Relaxed structures from a DFT study of Mg on Ga's site at the coherent twin boundary on (111) in GaP (F-43m); a rotation twin

They can include metastable forms, forms that only their symmetry keeps from distorting, and reference structures, such as a clean host or a free molecule. Many lattices were held, and may come from another functional. Learned potentials proposed many of the starting structures, and made any amorphous part.

A periodic cell with the fault and a point defect at one site (143 Ga, 1 Mg and 144 P atoms, charge -1), relaxed in r2SCAN:
288
Lattice="11.5961 -6.695 0 0 13.3901 0 0 0 37.8991" pbc="T T T"
P 5.801 -3.347 2.352
P 9.668 -3.348 2.352
P 0.004 0 2.354
P 3.869 0 2.354
P 7.735 0 2.354
P 1.937 3.347 2.354
P 5.802 3.347 2.354
P 9.666 3.347 2.352
P 0.004 6.694 2.352
P 3.869 6.695 2.354
P 7.734 6.694 2.352
P 1.937 10.043 2.352
Ga 7.735 -4.464 3.141
Ga 1.937 -1.116 3.147
Ga 5.802 -1.116 3.147
Ga 9.668 -1.117 3.146
Ga 0.004 2.232 3.147
Ga 3.869 2.231 3.148
Ga 7.734 2.231 3.147
Ga 1.937 5.578 3.147
Ga 5.802 5.579 3.147
Ga 9.667 5.578 3.145
Ga 0.004 8.927 3.141
Ga 3.869 8.927 3.145
P 7.735 -4.464 5.5
P 1.937 -1.116 5.509
P 5.803 -1.116 5.509
P 9.669 -1.117 5.507
P 0.005 2.23 5.509
P 3.87 2.231 5.51
P 7.735 2.23 5.508
P 1.938 5.578 5.509
P 5.802 5.578 5.508
P 9.667 5.578 5.507
P 0.004 8.926 5.5
P 3.87 8.927 5.507
Ga 9.665 -5.579 6.298
Ga 3.87 -2.232 6.302
Ga 7.736 -2.235 6.298
Ga 1.938 1.116 6.306
Ga 5.802 1.115 6.306
Ga 9.67 1.116 6.297
Ga 0.005 4.462 6.303
Ga 3.87 4.462 6.306
Ga 7.735 4.462 6.302
Ga 1.935 7.812 6.297
Ga 5.804 7.811 6.297
Ga 0.004 11.155 6.297
P 3.869 -2.231 8.661
P 7.737 -2.238 8.655
P 1.936 1.114 8.664
P 5.803 1.113 8.665
P 9.673 1.115 8.655
P 0.006 4.461 8.662
P 3.869 4.464 8.665
P 7.733 4.461 8.661
P 1.933 7.814 8.655
P 5.804 7.814 8.655
P 9.661 7.81 8.655
P 0.002 11.152 8.655
Ga 7.744 -0.007 9.449
Ga 3.869 6.704 9.448
Ga 11.591 6.689 9.447
Ga 9.67 -3.351 9.461
Ga 5.802 -3.346 9.462
Ga 3.869 -0.001 9.472
Ga 1.937 3.346 9.472
Ga 5.802 3.346 9.471
Ga 9.665 3.344 9.461
Ga 0.007 6.692 9.462
Ga 7.731 6.693 9.461
Ga 1.936 10.044 9.461
P 9.67 -3.353 11.834
P 5.801 -3.343 11.834
P 3.868 0.006 11.84
P 7.749 -0.011 11.811
P 1.941 3.343 11.84
P 5.794 3.342 11.84
P 9.661 3.342 11.833
P 0.008 6.692 11.835
P 3.868 6.712 11.811
P 7.726 6.692 11.833
P 11.582 6.684 11.81
P 1.933 10.047 11.833
Ga 3.867 -2.224 12.633
Ga 7.739 -2.234 12.628
Ga 1.908 1.099 12.633
Ga 5.826 1.099 12.634
Ga 9.669 1.109 12.628
Ga 0.01 4.457 12.633
Ga 3.867 4.492 12.633
Ga 7.725 4.457 12.632
Ga 11.591 4.461 12.627
Ga 1.938 7.815 12.628
Ga 5.797 7.815 12.628
Ga 9.661 7.803 12.627
P 3.865 -2.221 14.996
P 7.749 -2.248 14.992
P 1.859 1.072 14.96
P 5.872 1.072 14.961
P 9.686 1.106 14.992
P 11.577 4.447 14.991
P 0.011 4.456 14.996
P 3.866 4.547 14.961
P 7.72 4.456 14.995
P 1.928 7.832 14.991
P 5.802 7.834 14.991
P 9.64 7.802 14.991
Ga 7.731 -4.464 15.776
Ga 11.584 -4.489 15.761
Ga 5.824 -1.115 15.762
Ga 9.675 -1.124 15.773
Mg 3.865 2.23 15.786
Ga 7.742 2.207 15.762
Ga 1.948 5.599 15.762
Ga 5.783 5.6 15.761
Ga 9.651 5.572 15.772
Ga 0 8.926 15.776
Ga 3.864 8.938 15.772
Ga 1.905 12.275 15.761
P 7.729 -4.464 18.149
P 1.936 -1.113 18.142
P 5.792 -1.113 18.143
P 9.663 -1.117 18.146
P 0.004 2.233 18.142
P 7.724 2.233 18.143
P 11.594 2.231 18.149
P 1.932 5.572 18.143
P 5.795 5.572 18.143
P 9.66 5.578 18.145
P 3.863 8.928 18.146
P 3.864 2.231 18.25
Ga 9.668 -3.352 18.928
Ga 5.796 -3.341 18.927
Ga 0.001 0.001 18.923
Ga 7.725 0.001 18.924
Ga 9.655 3.344 18.927
Ga 0.005 6.691 18.927
Ga 3.864 6.691 18.924
Ga 7.722 6.691 18.927
Ga 1.931 10.049 18.927
Ga 3.863 0.011 18.96
Ga 1.941 3.341 18.96
Ga 5.786 3.341 18.96
P 11.593 -6.694 21.301
P 9.659 -3.345 21.304
P 3.862 -0.017 21.33
P 7.726 0.001 21.301
P 11.59 0 21.304
P 9.66 3.35 21.304
P 1.915 3.356 21.331
P 5.809 3.356 21.331
P 3.861 6.694 21.301
P 7.729 6.695 21.303
P 1.93 10.041 21.304
P 5.793 10.042 21.304
Ga 9.661 -5.578 22.085
Ga 7.726 -2.231 22.086
Ga 11.584 -2.227 22.104
Ga 1.93 1.116 22.091
Ga 5.793 1.116 22.092
Ga 9.658 1.117 22.085
Ga 3.862 4.462 22.092
Ga 7.735 4.469 22.104
Ga 11.594 4.464 22.085
Ga 1.928 7.809 22.086
Ga 5.794 7.809 22.085
Ga 3.861 11.149 22.104
P 9.66 -5.578 24.46
P 7.725 -2.231 24.46
P 11.586 -2.228 24.474
P 1.927 1.116 24.465
P 5.795 1.116 24.465
P 9.658 1.117 24.46
P 3.861 4.466 24.465
P 7.732 4.467 24.474
P 11.593 4.465 24.46
P 1.928 7.81 24.46
P 5.793 7.81 24.46
P 3.861 11.152 24.474
Ga 11.591 -4.462 25.249
Ga 5.794 -1.116 25.249
Ga 3.861 2.232 25.246
Ga 7.727 2.232 25.248
Ga 11.591 2.233 25.244
Ga 1.928 5.58 25.248
Ga 5.794 5.581 25.248
Ga 7.726 8.927 25.244
Ga 1.928 12.274 25.248
Ga 9.654 -1.113 25.251
Ga 9.663 5.583 25.251
Ga 3.86 8.922 25.251
P 11.592 -4.462 27.619
P 5.794 -1.115 27.619
P 9.657 -1.114 27.62
P 3.861 2.233 27.617
P 7.727 2.233 27.618
P 11.592 2.233 27.615
P 1.928 5.58 27.619
P 5.794 5.581 27.618
P 9.662 5.582 27.62
P 3.861 8.925 27.62
P 7.727 8.928 27.615
P 1.928 12.275 27.619
Ga 11.593 -6.694 28.412
Ga 9.659 -3.347 28.408
Ga 3.861 0.001 28.408
Ga 7.725 0.002 28.411
Ga 11.591 0.002 28.408
Ga 1.928 3.348 28.408
Ga 5.794 3.348 28.408
Ga 9.66 3.349 28.408
Ga 3.861 6.694 28.411
Ga 7.727 6.696 28.408
Ga 1.928 10.043 28.408
Ga 5.794 10.042 28.408
P 11.594 -6.694 30.792
P 5.796 -3.347 30.79
P 9.661 -3.346 30.79
P 3.863 0.001 30.79
P 7.728 0.001 30.791
P 11.593 0.001 30.79
P 1.93 3.349 30.79
P 5.796 3.349 30.79
P 9.661 3.349 30.789
P 3.863 6.696 30.791
P 7.728 6.696 30.79
P 1.93 10.043 30.789
Ga 7.729 -4.462 31.579
Ga 11.594 -4.461 31.579
Ga 1.931 -1.115 31.579
Ga 5.795 -1.115 31.579
Ga 9.661 -1.115 31.579
Ga 3.863 2.233 31.579
Ga 7.729 2.233 31.579
Ga 11.594 2.233 31.579
Ga 1.93 5.58 31.579
Ga 5.796 5.58 31.579
Ga 9.661 5.58 31.579
Ga 3.863 8.928 31.579
P 7.73 -4.463 33.945
P 1.932 -1.115 33.945
P 5.798 -1.115 33.945
P 9.663 -1.115 33.944
P 0 2.233 33.945
P 3.865 2.232 33.944
P 7.73 2.232 33.944
P 1.932 5.58 33.944
P 5.798 5.58 33.945
P 9.663 5.58 33.944
P 0 8.927 33.945
P 3.865 8.928 33.944
Ga 9.663 -5.578 34.733
Ga 3.865 -2.231 34.733
Ga 7.731 -2.231 34.733
Ga 1.933 1.117 34.733
Ga 5.798 1.116 34.733
Ga 9.663 1.117 34.733
Ga 0 4.464 34.733
Ga 3.865 4.464 34.733
Ga 7.731 4.464 34.733
Ga 1.933 7.812 34.733
Ga 5.798 7.812 34.733
Ga 0 11.159 34.733
P 9.666 -5.58 37.098
P 3.868 -2.231 37.098
P 7.734 -2.232 37.098
P 1.935 1.116 37.099
P 5.801 1.116 37.099
P 9.666 1.115 37.098
P 0.003 4.463 37.098
P 3.868 4.463 37.098
P 7.733 4.463 37.098
P 1.936 7.811 37.098
P 5.801 7.811 37.098
P 0.002 11.158 37.098
Ga 5.801 -3.347 37.889
Ga 9.667 -3.348 37.888
Ga 0.003 0 37.89
Ga 3.869 0 37.89
Ga 7.734 0 37.89
Ga 1.936 3.347 37.89
Ga 5.8 3.347 37.89
Ga 9.665 3.347 37.888
Ga 0.003 6.695 37.889
Ga 3.869 6.695 37.89
Ga 7.733 6.694 37.888
Ga 1.936 10.043 37.888

A periodic cell with the fault and a point defect at one site (143 Ga, 1 Mg and 144 P atoms, charge -1), relaxed in r2SCAN:
288
Lattice="11.5961 -6.695 0 0 13.3901 0 0 0 37.8991" pbc="T T T"
P 3.867 -0.084 2.321
P 1.86 3.392 2.321
P 5.873 3.392 2.321
P 9.643 -3.338 2.352
P 0.011 0.007 2.357
P 7.722 0.007 2.357
P 11.58 0.017 2.352
P 9.687 3.357 2.352
P 3.867 6.685 2.357
P 7.75 6.712 2.352
P 1.93 10.021 2.352
P 5.804 10.02 2.352
Ga 7.733 -4.462 3.137
Ga 11.587 -4.438 3.123
Ga 5.785 -1.136 3.123
Ga 9.654 -1.108 3.134
Mg 3.867 2.233 3.147
Ga 7.744 2.257 3.123
Ga 1.908 5.578 3.123
Ga 5.826 5.579 3.123
Ga 9.676 5.587 3.134
Ga 0.002 8.929 3.137
Ga 3.867 8.915 3.134
Ga 1.949 12.254 3.123
P 7.733 -4.462 5.51
P 1.936 -1.109 5.505
P 5.799 -1.11 5.504
P 9.665 -1.114 5.507
P 0.008 2.23 5.505
P 7.728 2.23 5.504
P 1.94 5.576 5.504
P 5.796 5.576 5.504
P 9.667 5.58 5.507
P 0.003 8.927 5.51
P 3.868 8.926 5.507
P 3.868 2.233 5.61
Ga 9.672 -5.575 6.289
Ga 3.868 -2.227 6.286
Ga 7.728 -2.227 6.288
Ga 1.947 1.123 6.32
Ga 5.79 1.122 6.32
Ga 9.66 1.12 6.288
Ga 0.006 4.462 6.286
Ga 3.868 4.452 6.32
Ga 7.73 4.462 6.286
Ga 1.936 7.804 6.288
Ga 5.801 7.804 6.288
Ga 0.009 11.163 6.288
P 3.868 -2.231 8.662
P 7.736 -2.231 8.664
P 1.92 1.107 8.689
P 5.816 1.107 8.689
P 9.667 1.113 8.664
P 0.004 4.462 8.662
P 3.868 4.48 8.689
P 7.732 4.462 8.662
P 1.937 7.812 8.664
P 5.799 7.813 8.664
P 9.665 7.808 8.664
P 0 11.158 8.664
Ga 5.802 -3.345 9.451
Ga 9.668 -3.35 9.451
Ga 3.868 0.001 9.456
Ga 7.742 -0.005 9.469
Ga 1.937 3.346 9.456
Ga 5.799 3.346 9.457
Ga 9.665 3.345 9.451
Ga 0.005 6.695 9.451
Ga 3.868 6.704 9.469
Ga 7.731 6.694 9.451
Ga 11.59 6.69 9.47
Ga 1.935 10.044 9.451
P 9.666 -3.35 11.838
P 5.801 -3.348 11.838
P 3.867 -0.002 11.843
P 1.933 3.347 11.842
P 5.8 3.347 11.843
P 9.664 3.345 11.838
P 0.003 6.694 11.838
P 7.731 6.694 11.838
P 1.933 10.042 11.838
P 7.738 -0.004 11.851
P 3.867 6.7 11.851
P 11.593 6.691 11.851
Ga 3.867 -2.234 12.626
Ga 7.734 -2.236 12.629
Ga 1.933 1.114 12.627
Ga 5.8 1.114 12.627
Ga 9.668 1.114 12.629
Ga 0.001 4.462 12.626
Ga 3.866 4.463 12.627
Ga 7.732 4.462 12.626
Ga 1.932 7.812 12.63
Ga 5.801 7.812 12.63
Ga 9.661 7.81 12.63
Ga 0 11.153 12.63
P 7.731 -2.236 14.999
P 1.933 1.113 14.997
P 5.799 1.114 14.997
P 9.666 1.114 14.999
P 0 4.462 14.996
P 3.866 4.461 14.997
P 7.732 4.462 14.996
P 1.932 7.81 14.999
P 5.8 7.81 14.999
P 9.663 7.809 14.999
P 0 11.155 14.999
P 3.866 11.155 14.996
Ga 5.798 -1.118 15.782
Ga 9.663 -1.118 15.783
Ga 0 2.23 15.782
Ga 3.866 2.229 15.782
Ga 7.731 2.229 15.781
Ga 1.933 5.577 15.782
Ga 5.799 5.577 15.782
Ga 9.664 5.577 15.783
Ga 0 8.925 15.786
Ga 3.865 8.924 15.783
Ga 7.731 8.924 15.786
Ga 1.933 12.271 15.782
P 5.797 -1.119 18.151
P 9.663 -1.119 18.152
P -0.001 2.229 18.151
P 3.865 2.229 18.151
P 7.73 2.229 18.151
P 1.932 5.576 18.151
P 5.797 5.576 18.151
P 9.663 5.576 18.152
P -0.001 8.924 18.154
P 3.865 8.924 18.152
P 7.73 8.924 18.154
P 1.932 12.271 18.151
Ga 9.663 -3.351 18.939
Ga 3.864 -0.003 18.938
Ga 7.73 -0.003 18.938
Ga 1.932 3.344 18.938
Ga 5.797 3.344 18.939
Ga 9.662 3.345 18.939
Ga -0.001 6.692 18.94
Ga 3.864 6.692 18.938
Ga 7.73 6.692 18.939
Ga 1.932 10.04 18.939
Ga 5.797 10.04 18.94
Ga -0.001 13.387 18.939
P 9.662 -3.349 21.306
P 3.864 -0.002 21.306
P 7.729 -0.002 21.306
P 11.595 -0.002 21.306
P 1.931 3.346 21.306
P 5.797 3.346 21.306
P 9.662 3.346 21.306
P 3.864 6.693 21.306
P 7.729 6.693 21.306
P 11.595 6.693 21.306
P 1.931 10.041 21.306
P 5.796 10.041 21.306
Ga 7.729 -2.233 22.095
Ga 11.594 -2.234 22.095
Ga 1.931 1.114 22.095
Ga 5.796 1.114 22.095
Ga 9.661 1.114 22.095
Ga 3.863 4.462 22.095
Ga 7.729 4.462 22.095
Ga 11.594 4.462 22.095
Ga 1.931 7.809 22.095
Ga 5.796 7.809 22.095
Ga 9.662 7.809 22.095
Ga 3.863 11.157 22.095
P 7.728 -2.232 24.46
P 11.594 -2.232 24.46
P 1.93 1.115 24.46
P 5.796 1.115 24.46
P 9.661 1.115 24.46
P 3.863 4.463 24.46
P 7.728 4.463 24.46
P 11.594 4.463 24.46
P 1.93 7.81 24.46
P 5.796 7.81 24.46
P 9.661 7.81 24.46
P 3.863 11.158 24.46
Ga 11.594 -4.463 25.251
Ga 5.795 -1.116 25.25
Ga 9.661 -1.117 25.251
Ga 3.863 2.231 25.251
Ga 7.728 2.231 25.251
Ga 11.594 2.231 25.251
Ga 1.93 5.578 25.251
Ga 5.796 5.579 25.25
Ga 9.661 5.578 25.251
Ga 3.863 8.926 25.251
Ga 7.728 8.926 25.251
Ga 1.931 12.273 25.25
P 11.593 -4.462 27.612
P 1.931 -1.116 27.612
P 5.794 -1.116 27.612
P 9.66 -1.115 27.613
P 3.862 2.232 27.613
P 7.728 2.233 27.612
P 11.593 2.232 27.613
P 1.929 5.579 27.612
P 5.796 5.579 27.612
P 9.66 5.58 27.613
P 3.862 8.927 27.613
P 7.728 8.927 27.613
Ga 11.594 -6.694 28.408
Ga 9.66 -3.347 28.411
Ga 3.862 0.001 28.411
Ga 7.726 0.001 28.408
Ga 11.593 0.001 28.411
Ga 1.93 3.348 28.411
Ga 5.795 3.348 28.412
Ga 9.66 3.348 28.411
Ga 3.862 6.694 28.408
Ga 7.727 6.696 28.411
Ga 1.929 10.043 28.411
Ga 5.795 10.043 28.411
P 5.796 -3.347 30.784
P 9.661 -3.346 30.784
P 0.001 0.003 30.78
P 3.864 0.002 30.785
P 7.726 0.003 30.78
P 11.594 0.001 30.784
P 1.931 3.348 30.785
P 5.796 3.348 30.785
P 9.662 3.349 30.784
P 3.864 6.693 30.779
P 7.729 6.696 30.784
P 1.931 10.043 30.784
Ga 7.729 -4.462 31.582
Ga 11.595 -4.462 31.58
Ga 1.931 -1.114 31.58
Ga 5.796 -1.114 31.58
Ga 9.657 -1.112 31.575
Ga 3.864 2.233 31.585
Ga 7.729 2.233 31.58
Ga 11.595 2.233 31.581
Ga 1.932 5.58 31.58
Ga 5.796 5.58 31.58
Ga 9.666 5.583 31.575
Ga 3.864 8.923 31.574
P 7.73 -4.461 33.941
P 1.934 -1.113 33.938
P 5.796 -1.113 33.938
P 9.654 -1.109 33.931
P 0.001 2.235 33.938
P 3.865 2.234 33.943
P 7.728 2.235 33.938
P 1.932 5.579 33.938
P 5.798 5.579 33.938
P 9.672 5.586 33.931
P -0.001 8.928 33.941
P 3.865 8.918 33.931
Ga 9.666 -5.574 34.735
Ga 7.727 -2.228 34.735
Ga 11.585 -2.224 34.72
Ga 1.933 1.118 34.743
Ga 5.797 1.118 34.743
Ga 9.66 1.121 34.734
Ga 3.865 4.465 34.743
Ga 7.741 4.472 34.72
Ga 1.932 7.809 34.734
Ga 5.799 7.808 34.734
Ga 3.865 11.148 34.72
Ga 0.004 11.161 34.734
P 9.669 -5.573 37.096
P 7.726 -2.227 37.096
P 11.581 -2.221 37.071
P 1.939 1.121 37.1
P 5.792 1.121 37.1
P 9.659 1.122 37.096
P 3.866 4.458 37.1
P 7.747 4.474 37.071
P 1.933 7.806 37.095
P 5.799 7.806 37.096
P 3.866 11.142 37.071
P 0.006 11.163 37.096
Ga 9.661 -3.34 37.886
Ga 0.009 0.007 37.893
Ga 3.866 -0.028 37.891
Ga 7.723 0.007 37.893
Ga 11.59 0.002 37.886
Ga 1.907 3.365 37.891
Ga 5.825 3.364 37.891
Ga 9.668 3.356 37.886
Ga 3.866 6.687 37.892
Ga 7.739 6.697 37.886
Ga 1.937 10.038 37.886
Ga 5.795 10.038 37.886

A periodic cell with the fault and a point defect at one site (143 Ga, 1 Mg and 144 P atoms, charge -1), relaxed in r2SCAN:
288
Lattice="11.5961 -6.695 0 0 13.3901 0 0 0 37.8991" pbc="T T T"
P 9.667 -3.354 2.35
P 3.859 -0.005 2.349
P 1.927 3.341 2.349
P 9.663 3.35 2.349
P 7.736 6.69 2.349
P 1.931 10.045 2.349
P 7.73 -0.003 2.355
P 5.798 3.345 2.352
P -0.001 6.691 2.352
P 3.865 6.692 2.355
P 5.796 10.04 2.352
P -0.001 13.387 2.456
Ga 5.791 -1.115 3.133
Ga 9.663 -1.126 3.133
Ga 3.861 2.227 3.13
Ga 7.736 2.232 3.133
Ga 1.932 5.569 3.133
Ga 5.804 5.58 3.133
Ga -0.001 8.928 3.13
Ga 3.859 8.927 3.133
Ga 7.734 8.922 3.13
Ga -0.001 2.217 3.166
Ga 9.673 5.582 3.166
Ga 1.922 12.277 3.166
P 11.595 -4.45 5.536
P 5.798 -1.122 5.51
P 9.664 -1.118 5.51
P 3.863 2.227 5.507
P 7.727 2.228 5.51
P 1.93 5.577 5.51
P 5.796 5.573 5.51
P 9.647 5.566 5.536
P -0.001 8.924 5.507
P 3.867 8.923 5.51
P 7.731 8.922 5.507
P 1.947 12.262 5.536
Ga 7.732 -2.236 6.291
Ga 1.931 1.111 6.297
Ga 5.795 1.11 6.291
Ga 9.662 1.114 6.291
Ga -0.001 4.469 6.309
Ga 3.862 4.459 6.291
Ga 7.722 4.455 6.309
Ga 1.933 7.809 6.291
Ga 5.799 7.805 6.291
Ga 9.663 7.806 6.297
Ga 3.873 11.15 6.309
Ga -0.001 11.155 6.297
P 7.731 -2.236 8.665
P 11.595 -2.228 8.677
P 1.933 1.113 8.67
P 5.796 1.111 8.665
P 9.662 1.113 8.665
P 3.863 4.459 8.665
P 7.723 4.456 8.677
P 1.932 7.808 8.665
P 5.798 7.806 8.665
P 9.661 7.808 8.67
P -0.001 11.153 8.67
P 3.871 11.151 8.677
Ga 9.662 -3.35 9.458
Ga 3.865 -0.005 9.458
Ga 7.73 -0.004 9.455
Ga 1.931 3.345 9.458
Ga 5.792 3.341 9.462
Ga 9.661 3.343 9.458
Ga -0.001 6.697 9.461
Ga 3.864 6.691 9.455
Ga 7.729 6.69 9.458
Ga 1.933 10.038 9.458
Ga 5.802 10.036 9.462
Ga -0.001 13.386 9.456
P 9.663 -3.349 11.841
P 3.865 -0.003 11.841
P 7.73 -0.002 11.839
P 1.932 3.346 11.841
P 5.795 3.344 11.843
P 9.662 3.345 11.841
P -0.001 6.695 11.843
P 3.865 6.693 11.839
P 7.73 6.692 11.841
P 1.932 10.04 11.841
P 5.799 10.039 11.843
P -0.001 13.388 11.84
Ga 7.731 -2.233 12.629
Ga 1.932 1.114 12.628
Ga 5.797 1.112 12.629
Ga 9.662 1.114 12.629
Ga -0.001 4.462 12.628
Ga 3.864 4.462 12.629
Ga 7.729 4.461 12.628
Ga 1.933 7.809 12.629
Ga 5.797 7.807 12.629
Ga 9.663 7.809 12.628
Ga -0.001 11.156 12.628
Ga 3.865 11.156 12.628
P 9.664 -5.58 14.995
P 3.866 -2.233 14.995
P 7.731 -2.232 14.996
P 1.933 1.115 14.995
P 5.798 1.115 14.996
P 9.663 1.115 14.996
P 0 4.463 14.995
P 3.865 4.463 14.996
P 7.731 4.462 14.995
P 1.933 7.81 14.996
P 5.798 7.81 14.996
P 0 11.158 14.995
Ga 7.731 -4.464 15.782
Ga 1.933 -1.117 15.782
Ga 5.798 -1.116 15.783
Ga 9.663 -1.117 15.783
Ga 0 2.231 15.782
Ga 3.865 2.231 15.782
Ga 7.731 2.231 15.783
Ga 1.933 5.579 15.783
Ga 5.798 5.579 15.783
Ga 9.663 5.578 15.782
Ga 0 8.926 15.782
Ga 3.865 8.926 15.783
P 7.732 -4.462 18.15
P 1.934 -1.114 18.149
P 9.665 -1.115 18.15
P 0.001 2.233 18.15
P 3.866 2.233 18.149
P 7.732 2.233 18.15
P 1.934 5.581 18.15
P 9.665 5.581 18.149
P 0.001 8.928 18.149
P 3.866 8.928 18.15
P 5.799 -1.114 18.15
P 5.799 5.581 18.15
Ga 5.799 -3.346 18.939
Ga 9.665 -3.346 18.939
Ga 0.001 0.002 18.939
Ga 3.866 0.002 18.939
Ga 7.732 0.002 18.939
Ga 1.934 3.349 18.939
Ga 5.799 3.349 18.939
Ga 9.665 3.349 18.939
Ga 0.001 6.697 18.939
Ga 3.866 6.697 18.939
Ga 7.732 6.697 18.939
Ga 1.934 10.044 18.939
P 5.799 -3.344 21.304
P 9.665 -3.345 21.304
P 0.001 0.003 21.305
P 3.867 0.003 21.304
P 7.732 0.003 21.304
P 1.934 3.35 21.304
P 5.8 3.351 21.304
P 9.665 3.351 21.304
P 0.001 6.698 21.304
P 3.867 6.698 21.304
P 7.732 6.698 21.304
P 1.934 10.046 21.304
Ga 9.665 -5.576 22.096
Ga 3.866 -2.228 22.095
Ga 7.732 -2.229 22.095
Ga 1.934 1.119 22.096
Ga 5.799 1.119 22.095
Ga 9.665 1.119 22.095
Ga 0.001 4.466 22.095
Ga 3.867 4.466 22.095
Ga 7.732 4.467 22.095
Ga 1.934 7.814 22.095
Ga 5.799 7.814 22.095
Ga 0.001 11.161 22.096
P 9.665 -5.575 24.459
P 3.866 -2.227 24.459
P 7.732 -2.228 24.458
P 1.934 1.12 24.459
P 5.799 1.12 24.458
P 9.665 1.12 24.458
P 0.001 4.467 24.459
P 3.867 4.467 24.458
P 7.732 4.468 24.459
P 1.933 7.815 24.458
P 5.799 7.815 24.458
P 0.001 11.162 24.459
Ga 5.799 -1.111 25.25
Ga 9.664 -1.112 25.25
Ga 7.733 2.235 25.25
Ga 1.935 5.583 25.25
Ga 5.799 5.584 25.25
Ga 3.866 8.93 25.25
Ga 7.732 -4.46 25.252
Ga 1.934 -1.112 25.252
Ga 0.001 2.235 25.252
Ga 3.867 2.236 25.252
Ga 9.665 5.583 25.252
Ga 0.001 8.931 25.252
P 7.731 -4.458 27.612
P 1.933 -1.111 27.612
P 5.799 -1.109 27.61
P 9.663 -1.112 27.61
P 0.002 2.235 27.612
P 3.868 2.237 27.612
P 7.734 2.235 27.61
P 1.936 5.583 27.61
P 5.8 5.586 27.61
P 9.666 5.584 27.613
P 0.001 8.93 27.612
P 3.865 8.93 27.61
Ga 5.796 -3.341 28.407
Ga 9.665 -3.343 28.411
Ga 0.002 0.005 28.416
Ga 3.866 0.005 28.411
Ga 7.732 0.005 28.412
Ga 1.934 3.352 28.411
Ga 5.803 3.354 28.406
Ga 9.665 3.352 28.411
Ga 0.001 6.695 28.407
Ga 3.867 6.7 28.412
Ga 7.733 6.699 28.411
Ga 1.934 10.047 28.411
P 5.79 -3.339 30.776
P 9.664 -3.347 30.782
P 0.001 0.003 30.788
P 3.865 0.005 30.782
P 7.732 0.003 30.785
P 1.934 3.348 30.782
P 5.808 3.356 30.776
P 9.667 3.352 30.782
P 0.001 6.688 30.776
P 3.866 6.698 30.785
P 7.734 6.7 30.783
P 1.932 10.047 30.782
Ga 7.721 -4.454 31.567
Ga 1.934 -1.113 31.59
Ga 5.796 -1.11 31.581
Ga 9.664 -1.117 31.581
Ga 0.001 2.235 31.59
Ga 3.877 2.241 31.567
Ga 7.736 2.236 31.581
Ga 1.935 5.578 31.581
Ga 5.802 5.585 31.581
Ga 9.665 5.582 31.59
Ga 0.001 8.918 31.567
Ga 3.862 8.931 31.581
P 7.716 -4.453 33.917
P 1.927 -1.111 33.946
P 5.793 -1.111 33.941
P 9.663 -1.121 33.941
P 0 2.226 33.946
P 3.881 2.242 33.917
P 7.737 2.235 33.941
P 1.934 5.574 33.941
P 5.803 5.584 33.941
P 9.67 5.584 33.946
P 0 8.91 33.917
P 3.86 8.931 33.941
Ga 9.638 -5.563 34.736
Ga 3.858 -2.226 34.738
Ga 7.725 -2.23 34.731
Ga 1.959 1.132 34.736
Ga 5.802 1.122 34.731
Ga 9.667 1.111 34.731
Ga 0 4.455 34.738
Ga 3.872 4.465 34.731
Ga 7.74 4.469 34.738
Ga 1.93 7.806 34.731
Ga 5.795 7.817 34.731
Ga 0.001 11.13 34.736
P 9.589 -5.537 37.065
P 3.854 -2.227 37.101
P 7.713 -2.217 37.096
P 5.82 1.123 37.096
P 9.659 1.091 37.096
P 2.006 1.158 37.065
P 0 4.45 37.102
P 3.883 4.478 37.096
P 7.741 4.468 37.101
P 1.937 7.787 37.096
P 5.776 7.817 37.096
P 0 11.072 37.065
Ga 9.637 -3.351 37.867
Ga 5.786 -3.342 37.878
Mg 0 -0.001 37.892
Ga 3.876 0.023 37.867
Ga 7.73 -0.001 37.881
Ga 1.959 3.344 37.867
Ga 9.679 3.324 37.867
Ga 5.81 3.353 37.877
Ga 0 6.681 37.878
Ga 3.865 6.694 37.881
Ga 7.72 6.718 37.867
Ga 1.917 10.019 37.867
